Relaxed structures: F-43m VFeSb(110) on Ia-3d Y3Al5O12(110)

4 cells of VFeSb(110) on 1 of Y3Al5O12(110), with [1-1-1] along [1-1-1]; the film is strained by +4.4% and +4.4% in the plane and −4.1% along its normal. The learned potential PET-MAD placed the film on the substrate, for up to three pairs of terminations. DFT then relaxed up to 6 Å on each side of the interface, with the rest of the substrate held and the rest of the film rigid, and the same atoms of each slab alone.

The interface (50 Al, 44 Fe, 120 O, 44 Sb, 44 V and 30 Y atoms), relaxed in r2SCAN+rVV10:
332
Lattice="10.3752 0 0 -3.4584 9.7819 0 0 0 56" pbc="T T F"
O 2.892 2.296 6.83
O 6.026 1.923 6.929
Y 6.268 4.743 7.184
O -0.396 4.885 7.539
Al 4.393 2.214 7.596
O 2.365 5.058 7.607
Y 1.126 3.179 7.698
O 9.148 1.067 7.825
Al 7.525 1.707 7.918
O 2.607 8.514 7.937
Y 0.945 6.583 8.023
O 4.731 6.338 8.166
Al 4.174 7.964 8.232
O 7.456 6.003 8.277
O 7.617 3.453 8.367
O 4.798 3.785 8.358
O 1.243 1.221 8.912
O 0.262 8.615 8.902
Al -1.569 4.86 8.962
Al 3.474 4.933 9.037
Al 10.16 0.236 9.116
Al 1.756 9.605 9.156
O 5.304 8.722 9.287
O 6.725 1.007 9.379
O 4.188 1.4 9.386
O 2.338 3.563 9.724
O -0.522 6.25 9.787
Al 2.487 1.818 9.948
O -0.543 3.616 9.916
O 2.372 6.262 9.892
Y 6.206 6.728 10.022
O -2.572 8.49 9.98
Al -0.863 7.964 10.052
Y 6.189 3.144 10.183
O 4.669 4.9 10.596
O 7.504 4.935 10.624
O 9.819 0.797 10.831
O 2.14 9.021 10.846
Y 0.882 4.869 11.134
Al 9.49 2.49 11.191
Al 2.604 7.348 11.241
Y 7.756 0.021 11.266
O 4.287 7.559 11.646
O 2.281 1.379 11.675
O 7.802 2.295 11.663
O -0.493 8.421 11.765
O 5.27 2.787 12.243
Al 4.314 4.298 12.21
Al 7.79 5.514 12.246
Y -2.606 9.163 12.195
Y 4.281 0.581 12.274
O 6.797 6.979 12.273
O 0.138 3.12 12.472
O 1.591 6.662 12.472
O 2.621 3.998 12.615
O -0.892 5.784 12.615
O 6.45 0.593 13.136
O 5.654 9.189 13.136
Al 1.729 2.446 13.303
Al 6.917 2.446 13.303
Al 0 7.336 13.303
Al 5.188 7.336 13.303
O 7.383 4.298 13.471
O 4.721 5.483 13.471
O 0.837 0.893 13.992
O 0.892 8.889 13.992
O 3.321 1.771 14.135
O -1.592 8.011 14.135
O 8.508 2.062 14.303
O 3.596 7.72 14.303
Al 9.511 0.611 14.362
Y -0.865 4.28 14.362
Y 2.594 5.502 14.362
Al 2.594 9.171 14.362
O 1.263 3.517 14.824
O 0.467 6.264 14.824
O 6.025 2.625 14.992
O 6.08 7.157 14.992
Y 2.594 0 15.421
Al 4.323 2.446 15.421
Y 6.052 4.891 15.421
Al -2.594 7.336 15.421
O 3.925 4.11 15.85
O 8.18 5.672 15.85
O 9.209 0.083 16.018
O 2.895 9.699 16.018
Y 7.781 1.834 16.48
Al 0.865 3.057 16.48
O -0.837 3.518 16.539
O 2.567 6.264 16.539
Al 0.865 6.725 16.48
Y 4.323 7.948 16.48
O 4.021 1.276 16.707
O -2.292 8.506 16.707
O 1.166 1.358 16.85
O 0.563 8.424 16.85
O 7.054 3.833 17.371
O 5.05 5.949 17.371
Al 0 0 17.539
Al 5.188 0 17.539
Al -1.729 4.891 17.539
Al 3.458 4.891 17.539
O 1.867 3.833 17.707
O -0.138 5.949 17.707
O 6.354 1.358 18.228
O 5.751 8.424 18.228
O 9.209 1.276 18.371
O 2.895 8.506 18.371
O 4.35 3.518 18.539
O 7.754 6.264 18.539
Y 2.594 1.834 18.598
Al 6.052 3.057 18.598
Al 6.052 6.725 18.598
Y -0.865 7.948 18.598
O 4.021 0.083 19.06
O -2.292 9.699 19.06
O -1.263 4.11 19.228
O 2.992 5.672 19.228
Y 7.781 0 19.657
Al -0.865 2.446 19.657
Y 0.865 4.891 19.657
Al 2.594 7.336 19.657
O 0.837 2.625 20.086
O 0.892 7.157 20.086
O 6.45 3.517 20.254
O 5.654 6.264 20.254
Al 4.323 0.611 20.716
Y 4.323 4.28 20.716
Y 7.781 5.502 20.716
Al -2.594 9.171 20.716
O 3.321 2.062 20.775
O -1.592 7.72 20.775
O 8.508 1.771 20.943
O 3.596 8.011 20.943
O 6.025 0.893 21.086
O 6.08 8.889 21.086
O 2.196 4.298 21.607
O -0.467 5.483 21.607
Al 1.729 2.446 21.775
Al 6.917 2.446 21.775
Al 0 7.336 21.775
Al 5.188 7.336 21.775
O 1.263 0.593 21.943
O 0.467 9.189 21.943
O 7.818 3.994 22.458
O 4.287 5.776 22.48
O 5.334 3.129 22.555
O 6.786 6.662 22.584
Y 9.509 0.626 22.849
O 0.141 2.816 22.794
Al -0.851 4.27 22.835
O 1.581 6.961 22.782
Y 2.599 9.14 22.814
Al 2.581 5.51 22.874
O 7.388 1.372 23.299
O 4.697 8.381 23.323
O 2.638 2.293 23.448
O -0.896 7.538 23.452
Al 4.34 2.445 23.823
Y 2.567 0.032 23.872
Y 6.113 4.858 23.869
Al -2.592 7.33 23.873
O 4.749 0.771 24.174
O -2.983 8.982 24.324
O -0.576 4.848 24.465
O 2.285 5.093 24.601
O 9.477 1.327 25.031
Al 7.784 1.827 24.967
Y 0.858 3.104 25.048
Y 0.686 6.762 24.961
Al 4.291 7.901 24.98
O 4.719 3.588 25.101
O 7.47 6.149 25.13
O 2.587 8.369 25.124
O 7.443 3.503 25.34
O 4.597 6.211 25.371
Al 5.129 0.114 25.823
O 1.627 1.033 25.82
Al 3.561 4.693 25.923
O 0.158 8.8 25.863
Al -3.384 9.768 25.998
O 6.789 0.941 26.148
Al -1.7 4.895 26.084
O 5.346 8.685 26.162
O 2.442 3.421 26.557
O -0.72 6.428 26.609
O -0.539 3.612 26.721
O 4.417 1.426 26.833
Y 6.218 6.65 26.964
Al 2.732 1.741 27.052
O -2.598 8.46 27.134
Y 6.022 3.069 27.163
Al -0.845 8.103 27.244
O 7.337 4.905 27.498
O 4.461 4.833 27.555
O 10.05 0.807 27.684
Y 7.944 0.011 27.894
Al -0.659 2.547 28.064
O 7.876 2.233 28.253
O 2.18 6.298 28.654
V -2.659 9.512 29.066
V 3.652 5.303 29.224
Fe -0.559 9.631 29.264
Sb 5.509 0.032 29.63
Fe 7.087 5.022 29.556
Sb -0.815 5.184 29.61
Sb 2.201 2.303 29.745
V 0.801 7.3 29.661
Sb 5.794 7.374 29.733
Fe 3.256 7.528 29.721
V 7.871 2.929 29.975
Fe -0.169 2.835 30.35
Fe 3.287 3.907 31.416
Sb 5.762 3.911 31.366
Fe 6.675 1.486 31.499
V 7.651 6.233 31.514
Sb -1.08 8.687 31.477
V 4.049 8.694 31.513
Sb 9.186 1.048 31.559
V 4.155 1.448 31.558
Fe -0.016 6.42 31.626
Fe 6.815 8.638 31.565
V 0.841 4.113 31.65
Sb 2.504 6.293 31.692
Fe -0.185 2.626 33.313
V 0.693 0.1 33.434
Fe 3.316 0.251 33.42
Sb 2.375 2.593 33.447
V 7.545 2.62 33.381
Fe 6.744 5.074 33.433
Sb 5.85 0.157 33.476
Sb -1.083 5.024 33.477
V 4.186 5.016 33.479
Sb 5.86 7.45 33.492
V 0.687 7.547 33.508
Fe 3.348 7.602 33.536
V 4.137 1.384 35.404
Sb 9.321 1.374 35.401
Fe 6.785 1.457 35.401
V 0.679 3.829 35.404
Sb 5.862 3.82 35.401
Fe 3.326 3.902 35.401
Fe -0.132 6.348 35.401
Sb 2.404 6.265 35.401
V 7.596 6.275 35.404
Sb -1.054 8.711 35.401
V 4.137 8.72 35.404
Fe 6.785 8.793 35.401
V 0.679 0.161 37.349
Fe 3.326 0.234 37.346
Sb 5.862 0.151 37.347
Sb 2.404 2.597 37.347
V 7.596 2.607 37.349
Fe -0.132 2.68 37.346
Sb -1.054 5.042 37.347
V 4.137 5.052 37.349
Fe 6.785 5.125 37.346
V 0.679 7.498 37.349
Sb 5.862 7.488 37.347
Fe 3.326 7.571 37.346
V 4.137 1.384 39.294
Sb 9.321 1.374 39.292
Fe 6.785 1.457 39.292
V 0.679 3.829 39.294
Sb 5.862 3.82 39.292
Fe 3.326 3.902 39.292
Fe -0.132 6.348 39.292
Sb 2.404 6.265 39.292
V 7.596 6.275 39.294
Sb -1.054 8.711 39.292
V 4.137 8.72 39.294
Fe 6.785 8.793 39.292
V 0.679 0.161 41.239
Fe 3.326 0.234 41.237
Sb 5.862 0.151 41.237
Sb 2.404 2.597 41.237
V 7.596 2.607 41.239
Fe -0.132 2.68 41.237
Sb -1.054 5.042 41.237
V 4.137 5.052 41.239
Fe 6.785 5.125 41.237
V 0.679 7.498 41.239
Sb 5.862 7.488 41.237
Fe 3.326 7.571 41.237
V 4.137 1.384 43.185
Sb 9.321 1.374 43.182
Fe 6.785 1.457 43.182
V 0.679 3.829 43.185
Sb 5.862 3.82 43.182
Fe 3.326 3.902 43.182
Fe -0.132 6.348 43.182
Sb 2.404 6.265 43.182
V 7.596 6.275 43.185
Sb -1.054 8.711 43.182
V 4.137 8.72 43.185
Fe 6.785 8.793 43.182
V 0.704 0.196 45.084
Fe 3.338 0.252 45.064
V 7.621 2.642 45.084
Fe -0.12 2.698 45.064
V 4.162 5.087 45.084
Fe 6.797 5.143 45.064
V 0.704 7.532 45.084
Fe 3.338 7.589 45.064
Sb 5.884 0.183 45.17
Sb 2.425 2.629 45.17
Sb -1.033 5.074 45.17
Sb 5.884 7.52 45.17
Sb 9.327 1.389 46.995
Sb 5.869 3.835 46.995
Sb 2.41 6.28 46.995
Sb -1.048 8.726 46.995
Fe 6.832 1.53 47.115
Fe 3.374 3.976 47.115
Fe -0.084 6.421 47.115
Fe 6.832 8.867 47.115
V 4.141 1.387 47.179
V 0.683 3.832 47.179
V 7.599 6.278 47.179
V 4.141 8.723 47.179
V 0.769 0.294 48.811
Fe 3.372 0.295 48.794
Fe -0.086 2.74 48.794
V 7.686 2.74 48.811
V 4.228 5.185 48.811
Fe 6.83 5.186 48.794
V 0.769 7.631 48.811
Fe 3.372 7.631 48.794
Sb 5.954 0.279 49.207
Sb 2.496 2.724 49.207
Sb -0.963 5.17 49.207
Sb 5.954 7.615 49.207

The strained slab of F-43m VFeSb(110) alone (44 Fe, 44 Sb and 44 V atoms), relaxed in r2SCAN+rVV10:
132
Lattice="10.3752 0 0 -3.4584 9.7819 0 0 0 33.6" pbc="T T F"
Sb 5.966 0.314 6.851
Sb 2.507 2.759 6.851
Sb -0.951 5.205 6.851
Sb 5.966 7.65 6.851
V 0.733 0.249 7.283
Fe 3.375 0.318 7.304
V 7.65 2.695 7.283
Fe -0.084 2.764 7.304
V 4.191 5.139 7.283
Fe 6.833 5.209 7.304
V 0.733 7.586 7.283
Fe 3.375 7.655 7.304
V 4.107 1.353 8.919
Fe 6.83 1.535 8.95
V 0.648 3.799 8.919
Fe 3.372 3.981 8.949
V 7.565 6.244 8.919
Fe -0.087 6.426 8.95
V 4.106 8.69 8.919
Fe 6.83 8.872 8.949
Sb 9.306 1.369 9.1
Sb 5.848 3.814 9.1
Sb 2.389 6.26 9.099
Sb -1.069 8.705 9.1
Sb 5.876 0.187 10.927
Sb 2.418 2.633 10.926
Sb -1.041 5.078 10.927
Sb 5.876 7.524 10.926
V 0.707 0.211 11.008
Fe 3.32 0.241 11.014
Fe -0.138 2.686 11.014
V 7.623 2.657 11.008
V 4.165 5.102 11.008
Fe 6.778 5.132 11.014
V 0.707 7.548 11.008
Fe 3.32 7.577 11.014
V 4.134 1.392 12.915
Sb 9.317 1.382 12.913
Fe 6.781 1.465 12.912
V 0.675 3.838 12.915
Sb 5.859 3.828 12.913
Fe 3.322 3.911 12.912
Sb 2.4 6.273 12.913
V 7.592 6.283 12.915
Fe -0.136 6.356 12.912
Sb -1.058 8.719 12.913
V 4.134 8.729 12.915
Fe 6.781 8.802 12.912
V 0.675 0.169 14.86
Fe 3.322 0.242 14.858
Sb 5.859 0.16 14.858
Sb 2.4 2.605 14.858
V 7.592 2.615 14.86
Fe -0.136 2.688 14.858
Sb -1.058 5.051 14.858
V 4.134 5.06 14.86
Fe 6.781 5.133 14.858
V 0.675 7.506 14.86
Sb 5.859 7.496 14.858
Fe 3.322 7.579 14.858
V 4.134 1.392 16.805
Sb 9.317 1.382 16.803
Fe 6.781 1.465 16.803
V 0.675 3.838 16.805
Sb 5.859 3.828 16.803
Fe 3.322 3.911 16.803
Sb 2.4 6.273 16.803
V 7.592 6.283 16.805
Fe -0.136 6.356 16.803
Sb -1.058 8.719 16.803
V 4.134 8.729 16.805
Fe 6.781 8.802 16.803
Fe 3.322 0.242 18.748
Sb 5.859 0.16 18.748
Sb 2.4 2.605 18.748
Fe -0.136 2.688 18.748
Sb -1.058 5.051 18.748
Fe 6.781 5.133 18.748
Sb 5.859 7.496 18.748
Fe 3.322 7.579 18.748
V 0.675 0.169 18.751
V 7.592 2.615 18.751
V 4.134 5.06 18.751
V 0.675 7.506 18.751
V 4.134 1.392 20.696
Sb 9.317 1.382 20.694
Fe 6.781 1.465 20.693
V 0.675 3.838 20.696
Sb 5.859 3.828 20.694
Fe 3.322 3.911 20.693
Sb 2.4 6.273 20.694
V 7.592 6.283 20.696
Fe -0.136 6.356 20.693
Sb -1.058 8.719 20.694
V 4.134 8.729 20.696
Fe 6.781 8.802 20.693
V 0.7 0.204 22.595
Fe 3.335 0.26 22.576
V 7.617 2.65 22.595
Fe -0.124 2.706 22.576
V 4.159 5.095 22.595
Fe 6.793 5.151 22.576
V 0.7 7.541 22.595
Fe 3.335 7.597 22.576
Sb 5.88 0.191 22.682
Sb 2.422 2.637 22.682
Sb -1.037 5.082 22.682
Sb 5.88 7.528 22.682
Sb 9.324 1.397 24.506
Sb 5.865 3.843 24.506
Sb 2.407 6.288 24.506
Sb -1.052 8.734 24.506
Fe 6.829 1.538 24.626
Fe 3.37 3.984 24.626
Fe -0.088 6.429 24.626
Fe 6.829 8.875 24.626
V 4.137 1.395 24.69
V 0.679 3.841 24.69
V 7.596 6.286 24.69
V 4.137 8.731 24.69
V 0.765 0.302 26.322
Fe 3.368 0.303 26.305
Fe -0.09 2.748 26.305
V 7.682 2.748 26.322
V 4.224 5.193 26.322
Fe 6.827 5.194 26.305
V 0.765 7.639 26.322
Fe 3.368 7.639 26.305
Sb 5.95 0.287 26.719
Sb 2.492 2.732 26.719
Sb -0.966 5.178 26.719
Sb 5.95 7.623 26.719
